Relaxed crystal structures

CuCd2(PO4)2 (P-1), relaxed in r2SCAN:
{"group": "P-1", "cell": {"a": 4.785, "b": 5.618, "c": 6.754, "alpha": 74.43, "beta": 86.61, "gamma": 70.12}, "sites": [["Cu", "1a", 0, 0, 0], ["Cd", "2i", 0.2966, 0.2813, 0.3095], ["P", "2i", 0.3725, 0.3172, 0.787], ["O", "2i", 0.2038, 0.603, 0.6768], ["O", "2i", 0.2303, 0.2234, 0.9928], ["O", "2i", 0.3092, 0.694, 0.1621], ["O", "2i", 0.3801, 0.1335, 0.6518]]}

Cu2GeO4 (P4/nmm), relaxed in r2SCAN:
{"group": "P4/nmm", "origin": 2, "cell": {"a": 6.893, "c": 3.64}, "sites": [["Cu", "4d", 0, 0, 0], ["Ge", "2b", 0.75, 0.25, 0.5], ["O", "8i", 0.25, 0.9667, 0.2422]]}

CuAs2O6 (P-31m), relaxed in PBEsol:
{"group": "P-31m", "cell": {"a": 4.801, "c": 4.448}, "sites": [["Cu", "1a", 0, 0, 0], ["As", "2d", "1/3", "2/3", 0.5], ["O", "6k", 0.3616, 0, 0.2719]]}

Sr2CuZnO4 (P4/mmm), relaxed in r2SCAN:
{"group": "P4/mmm", "cell": {"a": 5.613, "c": 3.418}, "sites": [["Cu", "1a", 0, 0, 0], ["Zn", "1c", 0.5, 0.5, 0], ["Sr", "2e", 0, 0.5, 0.5], ["O", "4j", 0.2487, 0.2487, 0]]}

Cu2P2O7 (C2/m), relaxed in PBEsol:
{"group": "C2/m", "cell": {"a": 7.027, "b": 8.127, "c": 4.593, "beta": 110.88}, "sites": [["Cu", "4h", 0, 0.3116, 0.5], ["P", "4i", 0.197, 0, 0.9086], ["O", "2a", 0, 0, 0], ["O", "4i", 0.3796, 0, 0.2249], ["O", "8j", 0.2, 0.1561, 0.7282]]}

Cu2V2O7 (C2/m), relaxed in PBEsol:
{"group": "C2/m", "cell": {"a": 8.496, "b": 8.187, "c": 5.233, "beta": 117.72}, "sites": [["Cu", "4h", 0, 0.3199, 0.5], ["V", "4i", 0.1799, 0, 0.9217], ["O", "2a", 0, 0, 0], ["O", "4i", 0.3797, 0, 0.2506], ["O", "8j", 0.168, 0.1668, 0.7286]]}

Cu2VO3(PO4) (Cm), relaxed in PBEsol:
{"group": "Cm", "cell": {"a": 7.451, "b": 8.116, "c": 4.834, "beta": 113.06}, "sites": [["Cu", "4b", 0, 0.3144, 0.5], ["P", "2a", 0.2013, 0, 0.909], ["V", "2a", 0.8131, 0, 0.0905], ["O", "2a", 0.0266, 0, 0.0127], ["O", "2a", 0.3904, 0, 0.208], ["O", "2a", 0.615, 0, 0.7449], ["O", "4b", 0.1962, 0.1574, 0.7325], ["O", "4b", 0.8057, 0.1655, 0.2908]]}

Cu2As2O7 (C2/m), relaxed in PBEsol:
{"group": "C2/m", "cell": {"a": 7.335, "b": 8.239, "c": 4.909, "beta": 112.1}, "sites": [["Cu", "4h", 0, 0.3135, 0.5], ["As", "4i", 0.204, 0, 0.9049], ["O", "2a", 0, 0, 0], ["O", "4i", 0.3991, 0, 0.2375], ["O", "8j", 0.2055, 0.1692, 0.7154]]}

Cu2VO3(PO4) (Cm), relaxed in r2SCAN:
{"group": "Cm", "cell": {"a": 7.282, "b": 8.117, "c": 4.822, "beta": 112.05}, "sites": [["Cu", "4b", 0, 0.3149, 0.5], ["P", "2a", 0.2029, 0, 0.9131], ["V", "2a", 0.8064, 0, 0.0978], ["O", "2a", 0.0268, 0, 0.0238], ["O", "2a", 0.3929, 0, 0.2057], ["O", "2a", 0.6127, 0, 0.7522], ["O", "4b", 0.196, 0.1564, 0.7365], ["O", "4b", 0.7968, 0.1659, 0.2964]]}
